Relaxed structures from a DFT study of an N vacancy near the interface of Si3N4 on the polar faces of Al0.25Ga0.75N

They can include metastable forms and reference structures, such as a clean host or a free molecule. Learned potentials proposed many of the starting structures, and made any amorphous part.

A periodic cell (Al20Ga55H21N145Si50, charge -2, net moment 1 μB), relaxed in r2SCAN:
291
Lattice="11.4786 0 0 -0.4415 11.4701 0 -0.3003 -0.2072 23.7841" pbc="T T T"
H 7.22 10.317 0.032
N 10.211 1.21 0.484
N 0.035 6.623 0.513
N 9.161 4.422 0.68
N 6.995 1.982 0.775
N 3.837 2.721 0.838
N 0.752 3.52 0.85
N 6.079 5.03 0.755
N 2.125 8.897 0.822
N 10.564 9.681 0.805
N 4.304 11.095 0.796
N 1.64 0.414 0.942
N 8.295 7.375 0.906
N 5.24 8.046 0.902
N 3.103 5.806 0.951
N 7.463 10.426 1.007
Ga 8.749 2.505 1.239
Ga 1.776 7.043 1.342
Ga 10.144 7.847 1.301
Al 9.252 10.969 1.292
Ga 6.539 0.286 1.433
Ga 3.358 0.899 1.44
Al 0.409 1.679 1.351
Ga 5.693 3.191 1.389
Ga 10.948 4.881 1.386
Ga 7.827 5.577 1.437
Al 4.762 6.272 1.443
Al 0.839 10.183 1.397
Ga 2.573 4.1 1.451
Ga 6.986 8.633 1.535
Ga 3.896 9.332 1.484
N 8.788 2.506 3.247
N 9.229 10.925 3.213
N 0.363 1.741 3.266
N 5.662 3.313 3.348
N 10.965 4.835 3.303
N 10.102 7.83 3.271
N 0.865 10.062 3.309
N 6.527 0.199 3.373
N 3.492 0.945 3.382
N 2.578 4.047 3.398
N 7.819 5.54 3.36
N 4.826 6.322 3.365
N 1.736 7.104 3.353
N 6.945 8.605 3.442
N 3.896 9.311 3.41
Ga 1.685 0.429 3.91
Ga 10.099 1.228 3.923
Ga 6.999 2.005 3.926
Ga 9.203 4.277 3.938
Al 3.04 5.821 3.906
Ga 10.547 9.634 3.91
Ga 3.902 2.744 3.979
Ga 0.804 3.506 3.952
Al 6.086 5.046 3.964
Ga -0.031 6.598 3.971
Ga 8.335 7.334 3.962
Al 5.215 8.07 4.003
Al 2.138 8.841 3.982
Ga 7.461 10.425 3.958
Ga 4.344 11.131 4.029
N 6.103 5.021 5.848
N 3 5.824 5.835
N 1.702 0.433 5.882
N 10.104 1.197 5.877
N 6.985 1.932 5.895
N 3.896 2.727 5.92
N 0.783 3.519 5.907
N 9.257 4.277 5.891
N -0.021 6.536 5.925
N 8.336 7.339 5.9
N 5.191 8.113 5.881
N 2.171 8.829 5.886
N 10.543 9.626 5.865
N 7.424 10.434 5.91
N 4.372 11.105 5.982
Al 6.551 0.186 6.526
Ga 0.391 1.71 6.54
Ga 8.766 2.466 6.486
Ga 5.669 3.232 6.519
Ga 2.574 4.031 6.511
Al 10.993 4.779 6.496
Ga 7.875 5.533 6.477
Ga 4.773 6.303 6.502
Al 1.726 7.074 6.479
Ga 10.119 7.847 6.511
Ga 6.978 8.624 6.491
Al 3.895 9.343 6.52
Ga 0.836 10.12 6.539
Ga 9.215 10.886 6.528
Ga 3.457 0.94 6.558
N 6.542 0.178 8.432
N 8.763 2.448 8.426
N 11.012 4.758 8.388
N 7.824 5.51 8.415
N 1.737 7.069 8.372
N 6.945 8.596 8.435
N 3.929 9.298 8.413
N 3.429 0.969 8.524
N 0.429 1.662 8.509
N 5.628 3.246 8.474
N 2.623 3.978 8.475
N 4.827 6.295 8.46
N 10.114 7.872 8.453
N 0.857 10.157 8.513
N 9.215 10.866 8.48
Ga 9.218 4.258 8.962
Al 6.091 4.997 9.013
Ga -0.029 6.569 9.004
Ga 8.317 7.328 8.975
Al 5.23 8.062 9.031
Ga 10.102 1.183 9.082
Ga 6.983 1.964 9.072
Al 3.9 2.723 9.1
Ga 0.853 3.476 9.11
Ga 3.028 5.786 9.086
Ga 2.162 8.828 9.116
Ga 7.434 10.37 9.091
Ga 4.316 11.102 9.069
Al 1.725 0.416 9.162
Ga 10.57 9.653 9.178
N 9.227 4.226 10.873
N 6.094 4.958 10.895
N -0.004 6.598 10.93
N 8.342 7.319 10.88
N 5.231 8.056 10.923
N 10.092 1.22 11.02
N 7.043 1.946 11.046
N 3.903 2.728 11.002
N 2.976 5.811 11.035
N 4.272 11.015 11.011
N 1.694 0.408 11.082
N 0.832 3.446 11.106
N 2.199 8.773 11.091
N 7.438 10.36 11.065
N 10.574 9.703 11.201
Ga 7.867 5.514 11.419
Al 8.813 2.498 11.516
Ga 10.98 4.813 11.475
Ga 6.473 0.135 11.592
Al 0.361 1.659 11.642
Ga 5.67 3.198 11.62
Ga 4.796 6.249 11.564
Ga 10.09 7.856 11.555
Ga 7.013 8.534 11.585
Al 3.949 9.235 11.62
Ga 3.472 0.931 11.713
Al 1.68 7.038 11.67
Ga 2.6 4.025 11.777
Ga 9.152 10.967 11.767
Ga 0.949 10.079 11.885
H 0.269 1.486 13.222
H 3.661 1.088 13.285
N 9.06 2.806 13.304
N 8.023 5.509 13.296
N 6.101 0.033 13.427
N 10.802 5.127 13.402
N 9.928 7.697 13.434
N 5.001 6.104 13.469
N 1.393 7.131 13.539
N 7.042 8.135 13.475
N 4.091 8.678 13.576
N 5.547 3.15 13.735
N 2.9 4.288 13.658
N 9.036 -0.048 13.842
Si 9.169 4.421 13.823
H -0.01 4.466 13.83
H 6.51 3.442 13.945
Si 8.365 7.073 13.906
N 1.564 9.795 13.857
H 4.271 9.613 13.978
Si -0.223 6.786 14.057
Si 5.527 7.59 14.1
Si 4.501 4.664 14.209
H 0.438 2.613 14.347
Si 2.397 8.317 14.333
H 9.303 10.901 14.402
Si 5.632 1.37 14.466
Si 6.96 11.218 14.498
Si 8.886 1.689 14.567
N 0.519 3.371 15.036
N 7.287 1.424 15.127
Si 2.126 3.928 15.141
Si 0.897 10.556 15.173
N 1.52 0.772 15.391
N 9.122 4.178 15.496
N 3.333 2.769 15.71
N 10.682 10.595 15.663
N 4.67 0.502 15.773
N 10.104 1.797 15.801
N 10.953 6.799 15.772
N 5.818 7.696 15.805
N 6.579 10.241 15.804
N 4.637 4.896 15.93
Si 10.571 3.442 16.047
Si 9.208 7.256 16.039
N 2.871 8.036 16.005
Si 3.024 1.191 16.128
H 8.763 4.897 16.103
Si -0.09 0.784 16.186
N 1.864 5.292 16.26
Si 7.203 8.717 16.338
Si 4.513 3.405 16.82
Si 4.445 7.958 16.76
N 1.336 10.013 16.803
Si 5.27 10.902 16.815
H 6.443 2.157 16.935
Si 0.367 5.801 16.98
Si 3.369 5.453 17.06
Si -0.288 10.232 17.297
N 10.949 4.322 17.426
N 4.258 9.591 17.413
Si 2.535 9.137 17.527
N 5.693 2.454 17.56
N 9.179 6.7 17.693
N 2.635 1.347 17.78
H 6.705 6.09 17.778
N -0.103 0.388 17.921
N 3.473 4.044 18.044
N 4.043 6.744 17.957
N 6.813 0.199 18.065
N 7.069 8.891 18.059
H 2.11 0.605 18.217
N 10.515 9.11 18.235
H 8.786 2.255 18.426
N 0.509 6.834 18.359
Si 7.9 6.094 18.643
Si 10.409 7.459 18.62
Si 2.737 2.725 18.78
Si 7.36 10.471 18.806
Si 5.833 1.374 19.031
N 9.65 2.338 18.956
Si 10.091 4.046 18.968
N 8.364 4.553 19.18
Si 10.36 0.84 19.293
N 2.028 8.866 19.271
N 8.943 10.867 19.48
Si 6.51 8.202 19.59
Si 4.233 6.337 19.682
N 4.99 -0.098 19.849
N 4.002 2.236 19.848
Si 1.467 7.248 19.802
Si 10.109 9.568 19.847
N 1.457 3.004 19.869
N 11.02 4.926 19.993
N 5.402 4.958 20.031
N 2.519 5.897 20.073
N 7.495 6.925 20.112
N 4.896 7.978 20.136
N 6.457 2.552 20.227
N 9.848 7.92 20.166
N 6.659 9.808 20.232
Si 7.128 4.133 20.278
N 2.162 0.323 20.373
Si 1.108 4.634 20.461
Si 4.931 3.403 20.604
Si 1.719 10.064 20.562
Si 3.796 0.73 20.655
Si 4.796 9.756 20.704
Si 1.159 1.618 20.915
N -0.02 9.957 20.895
N 10.997 1.044 20.994
Si 8.714 7.394 21.314
N 0.687 7.382 21.442
H -0.253 10.812 21.395
H 0.191 8.273 21.488
N 3.151 9.881 21.611
Si 7.282 10.128 21.821
N 7.336 4.38 22.032
N 8.374 0.317 22.077
N 4.484 3.659 22.247
N 0.84 4.832 22.221
N 9.537 6.045 22.208
N 8.242 8.778 22.198
N 4.083 0.966 22.332
N 5.548 10.164 22.316
Si 9.818 1.303 22.389
N 1.672 2.285 22.427
N 10.1 3.069 22.421
Si -0.167 6.217 22.437
H 5.425 6.165 22.404
H 7.59 0.841 22.486
Si 8.95 4.434 22.687
Si 5.746 4.775 22.783
Si 4.061 10.85 22.838
Si 3.415 2.424 22.906
Si 0.38 3.368 22.907
H 1.902 8.672 23.584
H 10.218 9.449 23.564
H 7.939 7.323 23.679
H 4.969 7.897 23.665

A periodic cell (Al20Ga55H21N145Si50, charge +1), relaxed in r2SCAN:
291
Lattice="11.4786 0 0 -0.4415 11.4701 0 -0.3003 -0.2072 23.7841" pbc="T T T"
H 7.257 10.323 0.027
N 10.212 1.209 0.495
N 0.043 6.619 0.529
N 9.174 4.419 0.693
N 7.007 1.981 0.789
N 3.853 2.713 0.845
N 6.088 5.025 0.759
N 2.134 8.896 0.838
N 10.572 9.68 0.818
N 4.325 11.084 0.793
N 0.761 3.516 0.866
N 8.306 7.373 0.912
N 5.251 8.043 0.912
N 1.649 0.413 0.958
N 3.111 5.804 0.969
N 7.477 10.424 1.008
Ga 8.758 2.507 1.248
Ga 10.152 7.849 1.312
Al 9.261 10.967 1.306
Ga 6.554 0.281 1.438
Ga 3.371 0.892 1.444
Al 0.418 1.678 1.366
Ga 5.704 3.189 1.4
Ga 10.961 4.879 1.399
Ga 7.835 5.576 1.443
Ga 1.786 7.043 1.356
Al 0.848 10.182 1.41
Ga 2.586 4.094 1.46
Al 4.771 6.27 1.452
Ga 6.995 8.634 1.539
Ga 3.907 9.327 1.494
N 9.235 10.933 3.23
N 0.367 1.748 3.282
N 8.798 2.513 3.26
N 10.971 4.843 3.317
N 10.107 7.839 3.284
N 0.867 10.071 3.324
N 6.536 0.204 3.382
N 3.5 0.95 3.39
N 5.672 3.319 3.36
N 2.584 4.051 3.41
N 7.828 5.546 3.37
N 4.835 6.329 3.375
N 1.739 7.111 3.368
N 3.903 9.318 3.421
N 6.955 8.612 3.45
Ga 1.692 0.438 3.912
Ga 10.105 1.235 3.936
Ga 7.006 2.012 3.927
Ga 9.209 4.287 3.944
Al 3.047 5.829 3.906
Ga 10.553 9.643 3.918
Ga 3.91 2.75 3.981
Ga 0.81 3.515 3.959
Al 6.093 5.056 3.972
Ga -0.027 6.608 3.981
Ga 8.34 7.341 3.966
Al 5.223 8.077 4.007
Al 2.143 8.851 3.99
Ga 7.466 10.43 3.963
Ga 4.351 11.138 4.032
N 3.002 5.842 5.843
N 1.7 0.452 5.892
N 10.103 1.218 5.894
N 6.992 1.95 5.902
N 3.9 2.743 5.927
N 0.78 3.537 5.921
N 9.256 4.295 5.903
N 6.109 5.039 5.862
N -0.026 6.555 5.941
N 8.339 7.356 5.911
N 5.196 8.129 5.891
N 2.17 8.849 5.898
N 10.542 9.646 5.879
N 7.429 10.449 5.922
N 4.374 11.123 5.991
Al 6.553 0.205 6.523
Ga 0.392 1.729 6.543
Ga 8.767 2.489 6.494
Ga 5.672 3.25 6.516
Ga 2.576 4.049 6.501
Al 10.989 4.798 6.507
Ga 7.878 5.554 6.483
Ga 4.774 6.321 6.502
Al 1.726 7.093 6.479
Ga 10.118 7.869 6.516
Ga 6.98 8.639 6.492
Al 3.898 9.36 6.519
Ga 0.837 10.139 6.54
Ga 9.217 10.907 6.533
Ga 3.456 0.958 6.552
N 6.542 0.202 8.437
N 8.76 2.483 8.443
N 10.998 4.785 8.411
N 7.828 5.547 8.431
N 1.73 7.096 8.377
N 6.945 8.62 8.445
N 3.927 9.321 8.419
N 3.422 0.994 8.526
N 0.423 1.686 8.525
N 5.631 3.27 8.479
N 2.62 4.003 8.47
N 4.826 6.319 8.469
N 10.107 7.906 8.468
N 0.849 10.186 8.528
N 9.216 10.901 8.496
Ga 9.203 4.29 8.982
Al 6.094 5.024 9.009
Ga -0.035 6.603 9.001
Ga 8.315 7.361 8.99
Al 5.228 8.087 9.029
Ga 4.31 11.128 9.047
Ga 10.094 1.222 9.091
Ga 6.98 1.989 9.068
Al 3.898 2.75 9.082
Ga 0.854 3.503 9.096
Ga 3.023 5.81 9.069
Ga 2.158 8.856 9.107
Ga 7.432 10.395 9.075
Al 1.722 0.445 9.166
Ga 10.565 9.682 9.177
N 9.196 4.276 10.916
N 6.099 4.99 10.901
N -0.017 6.642 10.937
N 8.338 7.375 10.914
N 5.226 8.089 10.938
N 10.075 1.277 11.048
N 3.895 2.759 10.994
N 2.965 5.839 11.023
N 4.261 11.046 10.998
N 1.695 0.45 11.118
N 7.034 1.969 11.051
N 0.828 3.482 11.098
N 2.184 8.811 11.088
N 7.437 10.393 11.056
N 10.562 9.738 11.219
Ga 10.98 4.846 11.428
Ga 7.842 5.584 11.447
Al 8.78 2.545 11.54
Ga 4.78 6.268 11.538
Ga 6.467 0.156 11.565
Al 0.354 1.709 11.646
Ga 5.664 3.226 11.604
Ga 10.091 7.89 11.584
Ga 6.997 8.587 11.584
Al 3.931 9.271 11.608
Ga 3.492 0.969 11.676
Al 1.679 7.073 11.65
Ga 9.142 11.008 11.735
Ga 2.597 4.057 11.763
Ga 0.94 10.111 11.884
H 0.21 1.562 13.228
H 3.881 1.173 13.305
N 6.067 -0.037 13.39
N 8.945 2.899 13.374
N 10.797 5.148 13.362
N 8.028 5.653 13.355
N 4.999 6.11 13.443
N 1.401 7.154 13.524
N 9.956 7.748 13.502
N 7.006 8.232 13.531
N 2.923 4.286 13.645
N 4.045 8.704 13.577
N 5.546 3.15 13.682
N 9.008 -0.022 13.827
H -0.015 4.484 13.789
Si 9.173 4.52 13.76
H 6.518 3.377 13.91
Si 8.37 7.238 13.947
N 1.504 9.833 13.854
Si -0.186 6.784 14.042
Si 5.457 7.607 14.05
H 4.256 9.638 13.968
Si 4.534 4.651 14.187
H 0.413 2.658 14.315
Si 2.351 8.363 14.332
Si 5.482 1.315 14.361
H 9.286 10.938 14.39
Si 8.818 1.68 14.546
Si 6.914 11.218 14.461
N 0.521 3.42 15.003
N 7.209 1.408 15.076
Si 2.162 3.913 15.121
Si 0.817 10.607 15.157
N 1.44 0.823 15.38
N 9.198 4.575 15.554
N 4.604 0.447 15.742
N 3.343 2.726 15.68
N -0.424 6.549 15.744
N 10.596 10.656 15.656
N 10.02 1.915 15.796
N 5.657 7.638 15.779
N 6.527 10.222 15.769
H 8.331 4.166 15.916
N 4.71 4.827 15.914
Si 10.628 3.504 16.048
Si 9.369 6.402 16.049
N 2.758 8.058 16.015
Si 2.966 1.169 16.124
Si -0.172 0.844 16.196
N 1.966 5.243 16.27
Si 6.842 8.692 16.348
Si 4.548 3.325 16.791
Si 4.297 7.927 16.773
N 1.276 10.067 16.782
Si 5.202 10.913 16.818
H 6.442 2.034 16.899
Si 0.505 5.721 17.026
Si 3.462 5.371 17.069
Si -0.349 10.271 17.285
N 4.214 9.572 17.404
N 5.719 2.375 17.532
N 11.026 4.273 17.467
Si 2.452 9.178 17.529
N 9.217 6.628 17.709
N 2.61 1.324 17.778
H 6.748 6.038 17.761
N -0.154 0.422 17.913
N 6.8 0.147 18.038
N 3.54 3.974 18.037
N 4.049 6.697 17.952
N 7.125 8.822 17.991
H 2.065 0.597 18.214
N 10.509 9.109 18.21
N 0.552 6.828 18.337
H 8.719 2.275 18.607
Si 10.447 7.454 18.578
Si 7.921 6.042 18.664
Si 2.764 2.688 18.79
Si 7.383 10.456 18.775
Si 5.821 1.344 19.039
N 9.649 2.33 19.005
Si 10.127 4.018 19.018
N 8.391 4.514 19.196
Si 10.352 0.832 19.328
N 2.009 8.866 19.263
N 8.946 10.844 19.469
Si 6.518 8.148 19.598
Si 4.243 6.295 19.69
N 4.996 -0.136 19.834
N 4.047 2.184 19.828
Si 1.481 7.235 19.814
Si 10.117 9.54 19.842
N 1.5 2.992 19.891
N -0.413 4.925 20.001
N 5.419 4.928 20.023
N 2.534 5.878 20.078
N 7.522 6.898 20.101
N 4.903 7.945 20.11
N 9.87 7.885 20.126
N 6.479 2.519 20.219
N 6.675 9.762 20.178
Si 7.151 4.092 20.298
N 2.166 0.309 20.375
Si 1.145 4.62 20.489
Si 4.949 3.371 20.604
Si 1.715 10.053 20.57
Si 3.807 0.69 20.662
Si 4.795 9.729 20.689
Si 1.173 1.603 20.936
N -0.024 9.941 20.892
N 11.008 1.022 21.014
Si 8.755 7.372 21.306
N 0.703 7.371 21.445
H -0.266 10.794 21.393
H 0.204 8.261 21.491
N 3.163 9.865 21.599
Si 7.301 10.111 21.79
N 7.351 4.36 22.04
N 8.385 0.299 22.063
N 4.497 3.636 22.241
N 0.864 4.822 22.241
N 9.558 6.031 22.208
N 8.274 8.77 22.155
N 4.099 0.945 22.331
N 5.567 10.14 22.279
Si 9.82 1.296 22.406
N 1.683 2.267 22.445
N 10.115 3.061 22.427
H 5.434 6.146 22.397
H 7.592 0.819 22.46
Si -0.146 6.206 22.455
Si 8.966 4.423 22.701
Si 5.754 4.759 22.789
Si 4.084 10.83 22.837
Si 3.43 2.405 22.915
Si 0.396 3.358 22.925
H 1.909 8.67 23.6
H 10.231 9.449 23.577
H 7.952 7.309 23.683
H 4.978 7.893 23.675

A periodic cell (Al20Ga55H21N145Si50, charge -1), relaxed in r2SCAN:
291
Lattice="11.4786 0 0 -0.4415 11.4701 0 -0.3003 -0.2072 23.7841" pbc="T T T"
H 7.239 10.336 0.021
N 10.211 1.212 0.498
N 0.037 6.619 0.522
N 9.173 4.419 0.688
N 7.005 1.983 0.791
N 3.849 2.716 0.841
N 6.086 5.028 0.755
N 2.128 8.897 0.829
N 10.567 9.682 0.811
N 4.32 11.085 0.79
N 0.76 3.516 0.86
N 8.301 7.375 0.901
N 5.245 8.045 0.904
N 1.643 0.415 0.96
N 3.107 5.806 0.969
N 7.472 10.427 1.002
Ga 8.759 2.507 1.239
Ga 1.778 7.043 1.344
Ga 10.148 7.848 1.299
Al 9.255 10.971 1.297
Ga 6.546 0.282 1.431
Ga 3.369 0.893 1.434
Al 0.413 1.681 1.362
Ga 5.7 3.193 1.39
Ga 10.959 4.881 1.388
Ga 7.832 5.577 1.431
Al 4.769 6.271 1.443
Al 0.841 10.183 1.402
Ga 2.581 4.094 1.452
Ga 6.992 8.637 1.527
Ga 3.901 9.33 1.485
N 9.228 10.934 3.223
N 0.36 1.75 3.278
N 8.792 2.514 3.254
N 10.965 4.843 3.308
N 10.101 7.839 3.274
N 0.86 10.07 3.317
N 6.529 0.205 3.376
N 3.494 0.951 3.383
N 5.665 3.32 3.353
N 2.578 4.051 3.404
N 7.823 5.547 3.36
N 4.829 6.33 3.367
N 1.732 7.111 3.358
N 6.948 8.613 3.439
N 3.896 9.318 3.413
Ga 1.685 0.438 3.909
Ga 10.098 1.235 3.933
Ga 7 2.013 3.924
Ga 9.203 4.287 3.939
Al 3.04 5.829 3.901
Ga 10.545 9.642 3.913
Ga 3.904 2.751 3.978
Ga 0.804 3.517 3.957
Al 6.088 5.056 3.965
Ga -0.034 6.608 3.976
Ga 8.333 7.342 3.96
Al 5.217 8.078 4.002
Al 2.135 8.849 3.984
Ga 7.459 10.431 3.959
Ga 4.344 11.139 4.027
N 6.1 5.038 5.85
N 2.993 5.842 5.835
N 1.69 0.451 5.886
N 10.094 1.216 5.888
N 6.983 1.95 5.896
N 3.891 2.743 5.921
N 0.771 3.538 5.915
N 9.249 4.295 5.894
N -0.035 6.554 5.931
N 8.332 7.355 5.9
N 5.188 8.128 5.881
N 2.16 8.847 5.889
N 10.532 9.645 5.87
N 7.42 10.449 5.913
N 4.366 11.122 5.98
Al 6.544 0.204 6.524
Ga 0.381 1.729 6.545
Ga 8.759 2.49 6.497
Ga 5.664 3.252 6.519
Ga 2.567 4.048 6.507
Al 10.98 4.799 6.511
Ga 7.868 5.553 6.482
Ga 4.766 6.318 6.502
Al 1.716 7.09 6.482
Ga 10.11 7.868 6.519
Ga 6.972 8.638 6.494
Al 3.888 9.359 6.516
Ga 0.825 10.136 6.542
Ga 9.207 10.905 6.538
Ga 3.448 0.956 6.555
N 6.531 0.202 8.43
N 8.751 2.484 8.437
N 10.987 4.786 8.408
N 7.816 5.544 8.418
N 1.717 7.091 8.375
N 6.936 8.617 8.436
N 3.914 9.321 8.406
N 3.411 0.99 8.518
N 0.409 1.687 8.517
N 5.62 3.272 8.475
N 2.607 4 8.467
N 4.816 6.314 8.458
N 10.099 7.904 8.459
N 0.835 10.179 8.517
N 9.204 10.897 8.493
Ga 9.19 4.295 8.998
Al 6.088 5.025 9.025
Ga -0.049 6.604 9.024
Ga 8.309 7.354 9
Al 5.215 8.084 9.027
Ga 10.081 1.219 9.099
Ga 6.971 1.988 9.075
Al 3.888 2.746 9.091
Ga 0.84 3.504 9.11
Ga 3.013 5.808 9.08
Ga 2.147 8.853 9.113
Ga 7.418 10.391 9.09
Ga 4.3 11.124 9.061
Al 1.707 0.439 9.165
Ga 10.551 9.676 9.197
N 9.182 4.281 10.916
N 6.09 4.992 10.908
N -0.036 6.643 10.95
N 8.335 7.365 10.9
N 5.202 8.084 10.911
N 10.058 1.273 11.046
N 7.025 1.975 11.043
N 3.885 2.752 10.988
N 2.951 5.835 11.024
N 4.251 11.042 10.999
N 1.667 0.436 11.086
N 0.815 3.478 11.104
N 2.171 8.806 11.08
N 7.416 10.389 11.056
N 10.543 9.732 11.218
Al 8.772 2.554 11.549
Ga 10.96 4.847 11.459
Ga 7.83 5.601 11.522
Ga 6.452 0.162 11.58
Al 0.343 1.696 11.643
Ga 5.65 3.224 11.608
Ga 4.77 6.276 11.555
Ga 10.054 7.887 11.649
Ga 6.985 8.559 11.595
Al 3.923 9.262 11.614
Ga 3.455 0.957 11.706
Al 1.663 7.069 11.665
Ga 2.595 4.052 11.774
Ga 9.12 11.001 11.755
Ga 0.927 10.103 11.891
H 0.218 1.532 13.224
H 3.65 1.11 13.277
N 6.081 0.055 13.407
N 8.959 2.896 13.37
N 10.786 5.148 13.381
N 8.021 5.674 13.399
N 4.979 6.124 13.447
N 1.401 7.149 13.532
N 9.96 7.78 13.544
N 6.988 8.203 13.459
N 2.938 4.282 13.648
N 4.043 8.708 13.557
N 5.556 3.151 13.698
N 9.014 -0.032 13.824
H -0.022 4.489 13.81
Si 9.152 4.529 13.797
N 1.518 9.824 13.844
H 6.531 3.408 13.89
H 4.248 9.635 13.967
Si -0.197 6.794 14.066
Si 5.483 7.622 14.07
Si 4.544 4.669 14.195
Si 8.37 7.296 14.174
H 0.456 2.653 14.32
Si 2.374 8.35 14.334
H 9.282 10.914 14.389
Si 5.598 1.37 14.453
Si 8.86 1.674 14.544
Si 6.92 11.204 14.489
N 0.553 3.416 15.005
N 7.268 1.432 15.121
Si 2.186 3.921 15.13
Si 0.853 10.599 15.154
N 1.484 0.815 15.383
N 9.243 4.474 15.584
N 10.634 10.651 15.64
N 3.366 2.745 15.694
N 4.644 0.49 15.762
N 10.071 1.88 15.786
N -0.382 6.503 15.764
N 5.717 7.692 15.762
N 6.502 10.232 15.772
N 4.737 4.836 15.92
H 8.385 4.067 15.965
Si 9.39 6.327 16.011
N 2.811 8.062 16.015
Si 3.008 1.181 16.123
Si 10.666 3.47 16.058
Si -0.128 0.824 16.19
Si 7.191 8.667 16.19
N 2.001 5.244 16.28
Si 4.568 3.343 16.805
Si 4.401 7.97 16.751
N 1.295 10.047 16.777
Si 5.246 10.881 16.804
H 6.467 2.054 16.925
Si 0.533 5.704 17.03
Si 3.499 5.402 17.068
Si -0.333 10.247 17.264
N 4.217 9.595 17.417
N 11.074 4.235 17.484
Si 2.491 9.16 17.502
N 5.745 2.403 17.554
H 6.755 6.014 17.743
N 9.233 6.595 17.684
N 2.625 1.341 17.776
N -0.133 0.4 17.91
N 4.09 6.724 17.948
N 6.821 0.161 18.05
N 3.562 3.998 18.049
N 7.088 8.848 17.981
H 2.08 0.612 18.208
N 10.519 9.091 18.192
N 0.555 6.809 18.348
H 8.726 2.262 18.607
Si 7.929 6.045 18.64
Si 10.443 7.438 18.551
Si 7.376 10.418 18.75
Si 2.777 2.706 18.785
Si 5.86 1.333 19.037
N 9.657 2.317 19.004
Si 10.138 4.009 19.014
N 8.4 4.515 19.2
Si 10.355 0.81 19.31
N 2.022 8.859 19.255
Si 6.528 8.176 19.523
N 8.954 10.828 19.467
Si 4.261 6.324 19.679
N 4.036 2.199 19.846
Si 1.489 7.237 19.801
Si 10.124 9.529 19.815
N 5.014 -0.124 19.852
N 1.506 2.995 19.887
N -0.415 4.911 20.02
N 5.43 4.934 20.039
N 2.547 5.885 20.077
N 7.516 6.906 20.076
N 9.878 7.874 20.112
N 4.92 7.956 20.119
N 6.484 2.524 20.231
N 6.68 9.771 20.193
Si 7.15 4.106 20.288
N 2.176 0.307 20.375
Si 1.155 4.624 20.481
Si 4.956 3.374 20.602
Si 1.728 10.047 20.554
Si 3.815 0.698 20.657
Si 4.823 9.724 20.686
Si 1.18 1.602 20.922
N -0.015 9.935 20.871
N 11.016 1.02 21.01
Si 8.744 7.372 21.275
N 0.705 7.372 21.443
H -0.26 10.791 21.365
H 0.201 8.259 21.478
N 3.171 9.862 21.599
Si 7.312 10.098 21.782
N 7.351 4.364 22.042
N 8.399 0.292 22.068
N 4.5 3.639 22.245
N 0.872 4.824 22.242
N 9.554 6.03 22.201
N 8.283 8.757 22.165
N 4.099 0.945 22.335
N 5.577 10.139 22.298
Si 9.829 1.294 22.386
N 1.684 2.267 22.44
N 10.117 3.059 22.427
Si -0.152 6.203 22.429
H 5.435 6.156 22.403
H 7.604 0.81 22.461
Si 8.966 4.426 22.69
Si 5.756 4.765 22.777
Si 4.087 10.827 22.825
Si 3.432 2.407 22.906
Si 0.398 3.359 22.914
H 1.902 8.673 23.591
H 10.217 9.447 23.569
H 7.954 7.322 23.671
H 4.972 7.897 23.667
